Relaxed surfaces of SrPdO3 (Pnma)

Miller indices refer to the conventional cell with roughly a = 6.7 Å, b = 3.2 Å, c = 11.5 Å. A slab's termination, or an adsorbate's site, needn't be the most stable one. Unless it was free, the lattice is the bulk crystal's, which may come from another functional.

A (114) slab (72 O, 24 Pd and 24 Sr atoms), relaxed in r2SCAN+rVV10:
120
Lattice="7.4115 0 0 -1.9166 16.2944 0 0 0 27.3468" pbc="T T F"
O 5.165 3.436 7.801
O -1.309 15.674 7.792
O 3.661 9.296 8.004
O 1.813 15.464 7.997
Sr 5.948 1.236 8.204
Pd 2.529 7.83 8.333
O -1.077 12.952 8.32
Pd 0.284 14.443 8.283
O 0.575 2.984 8.366
Sr 2.942 3.664 8.39
O 0.217 4.357 8.378
Sr 6.088 8.725 8.51
O 5.54 6.247 8.661
Sr 2.643 11.462 8.691
O 2.676 5.982 8.894
O 0.738 7.395 8.927
O 0.385 10.485 9.008
Pd 5.452 14.521 9.235
Pd 5.836 4.433 9.319
O 3.741 13.454 9.584
O 3.682 1.564 9.739
O 1.058 13.125 9.708
Pd 1.033 5.679 9.956
Pd -0.578 11.931 9.97
O 4.816 16.161 10.133
O 5.055 10.894 10.246
O 6.191 2.677 10.388
Sr 2.425 15.467 10.391
Sr 1.302 1.438 10.498
O 4.141 4.238 10.476
Sr 4.365 6.811 10.751
O 1.375 3.953 10.916
Sr 1.241 9.167 10.934
O 6.688 5.383 10.958
O 6.266 8.417 10.986
O -1.559 13.435 10.984
Pd 4.433 2.443 11.349
Pd 4.126 12.474 11.277
O 1.845 6.748 11.399
O 2.46 11.352 11.488
O -0.288 10.999 11.775
O 0.353 15.77 11.805
Pd -0.322 3.672 11.975
Pd 5.452 9.892 11.989
O 3.381 14.004 12.241
O 3.686 8.874 12.293
Sr 0.954 13.332 12.336
O 4.829 0.71 12.381
O 2.739 2.183 12.468
Sr 5.376 15.574 12.544
Sr 2.882 4.832 12.757
O -0.002 1.895 12.881
Sr -0.108 7.055 12.944
O 5.324 3.368 12.97
O 4.544 11.44 12.99
O 4.891 6.357 13.124
Pd 2.782 10.457 13.292
Pd 3.057 0.4 13.362
O 0.463 4.654 13.478
O 1.106 9.35 13.566
O 5.763 8.981 13.78
O -1.006 13.676 13.869
Pd 5.728 1.636 13.985
Pd 4.086 7.874 14.055
O 1.978 11.973 14.223
O 2.325 6.89 14.357
Sr -0.435 11.276 14.402
O 1.545 14.963 14.377
O 1.375 0.142 14.465
Sr 3.987 13.498 14.59
Sr 1.493 2.756 14.803
O 4.13 16.147 14.879
O 3.956 1.326 14.966
Sr 5.914 4.998 15.011
O 3.487 4.327 15.106
O 3.183 9.457 15.054
Pd 1.417 8.438 15.358
Pd -0.221 14.658 15.372
O 6.515 2.561 15.542
O -0.255 7.331 15.572
O 4.408 6.978 15.858
O 5.023 11.583 15.948
Pd 2.436 15.887 15.998
Pd 2.742 5.857 16.07
O 1.016 4.895 16.362
Sr 5.628 9.164 16.413
O 0.603 9.913 16.361
O 0.18 12.948 16.389
O 5.493 14.377 16.431
Sr 2.503 11.519 16.596
Sr 0.071 0.598 16.849
O 2.727 14.093 16.871
Sr 4.443 2.863 16.956
O 0.677 15.653 16.959
O 1.814 7.436 17.101
O 2.053 2.17 17.214
Pd 0.036 6.399 17.376
Pd 5.835 12.651 17.391
O 5.104 0.472 17.607
O 5.811 5.206 17.639
O 3.127 4.876 17.763
Pd 1.033 13.897 18.028
Pd 1.417 3.81 18.111
O 6.484 7.846 18.339
O -1.281 10.936 18.42
O 4.193 12.349 18.453
Sr 4.226 6.868 18.656
O 1.329 12.084 18.686
Sr 0.781 9.605 18.837
O 0.535 5.379 19.026
Pd 4.34 10.5 19.014
O -0.76 13.974 18.968
Sr 3.926 14.667 18.957
O -1.118 15.347 18.981
Sr 2.838 0.8 19.142
Pd 6.585 3.888 19.063
O 5.056 2.867 19.35
O 3.208 9.035 19.343
O 1.704 14.895 19.546
O 0.766 2.656 19.554

A (102) slab (72 O, 24 Pd and 24 Sr atoms), relaxed in r2SCAN+rVV10 with the first 42 atoms held:
120
Lattice="6.3816 0 0 0 17.6578 0 0 0 28.4972" pbc="T T F"
Sr 2.393 5.97 12.066
Sr 5.584 5.97 12.066
O 2.393 12.218 12.548
O 5.584 12.218 12.548
O 0.798 1.716 12.591
O 3.989 1.716 12.591
Sr 2.393 9.628 12.944
Sr 5.584 9.628 12.944
Pd 2.393 2.943 12.981
Pd 5.584 2.943 12.981
O 0.798 7.666 13.031
O 3.989 7.666 13.031
O 0.798 14.585 13.025
O 3.989 14.585 13.025
O 0.798 4.175 13.225
O 3.989 4.175 13.225
O 2.393 16.961 13.432
O 5.584 16.961 13.432
Pd 0.798 12.642 13.73
Pd 3.989 12.642 13.73
Pd 2.393 15.153 14.181
Pd 5.584 15.153 14.181
O 0.798 10.834 14.478
O 3.989 10.834 14.478
O 2.393 5.962 14.686
O 5.584 5.962 14.686
O 2.393 2.471 14.879
O 5.584 2.471 14.879
Pd 0.798 7.194 14.93
Pd 3.989 7.194 14.93
O 2.393 13.209 14.886
O 5.584 13.209 14.886
Sr 0.798 0.509 14.966
Sr 3.989 0.509 14.966
O 2.393 8.421 15.32
O 5.584 8.421 15.32
O 0.798 15.577 15.363
O 3.989 15.577 15.363
Sr 0.798 4.166 15.845
Sr 3.989 4.166 15.845
Sr 2.393 11.039 16.431
Sr 5.584 11.039 16.431
Sr 5.584 0.829 8.027
O 2.393 6.907 8.204
O 5.584 6.954 8.193
O 0.832 14.244 8.336
O 3.954 14.244 8.336
Pd 2.393 15.435 8.622
Pd 5.584 15.36 8.632
O 0.729 2.65 8.661
O 4.057 2.65 8.661
Sr 2.393 4.463 8.731
O 0.799 9.382 8.706
O 3.987 9.382 8.706
O 0.752 16.657 8.735
O 4.035 16.657 8.735
Sr 5.584 4.581 8.768
O 2.393 11.755 9.19
O 5.584 11.765 9.199
Pd 0.801 7.452 9.323
Pd 3.985 7.452 9.323
Pd 2.393 9.991 9.824
Pd 5.584 9.992 9.824
O 0.809 5.653 10.172
O 3.978 5.653 10.172
O 2.393 0.889 10.356
O 5.584 0.878 10.394
O 2.393 8.035 10.484
O 5.584 8.04 10.484
Sr 0.802 13 10.53
Sr 3.984 13 10.53
O 2.393 15.047 10.522
O 5.584 15.032 10.542
Pd 0.808 2.119 10.566
Pd 3.979 2.119 10.566
O 2.393 3.333 10.959
O 5.584 3.34 10.977
O 0.798 10.397 11.037
O 3.988 10.397 11.037
Sr 0.804 16.746 11.443
Sr 3.982 16.746 11.443
O 2.393 17.389 16.898
O 5.584 17.376 16.907
O 0.831 6.784 16.963
O 3.955 6.784 16.963
Sr 2.393 14.665 17.218
Pd 2.393 8.029 17.319
Pd 5.584 8.026 17.324
Sr 5.584 14.75 17.404
O 0.793 2.09 17.497
O 3.993 2.09 17.497
O 0.829 9.324 17.514
O 3.957 9.324 17.514
O 0.798 12.664 17.518
O 3.988 12.664 17.518
O 2.393 4.434 17.793
O 5.584 4.466 17.786
Pd 0.792 0.134 18.094
Pd 3.995 0.134 18.094
Pd 2.393 2.657 18.662
Pd 5.584 2.661 18.655
O 0.851 15.942 18.707
O 3.936 15.942 18.707
Sr 0.797 5.573 19.13
Sr 3.989 5.573 19.13
O 2.393 0.673 19.292
O 5.584 0.706 19.262
O 2.393 7.575 19.341
O 5.584 7.576 19.343
Pd 0.787 12.469 19.538
Pd 4 12.469 19.538
O 5.584 11.141 19.627
O 2.393 11.144 19.655
O 0.8 3.205 19.793
O 3.986 3.205 19.793
Sr 0.8 9.365 19.829
Sr 3.986 9.365 19.829
O 2.393 13.679 19.777
O 5.584 13.65 19.755
Sr 2.393 16.053 20.382
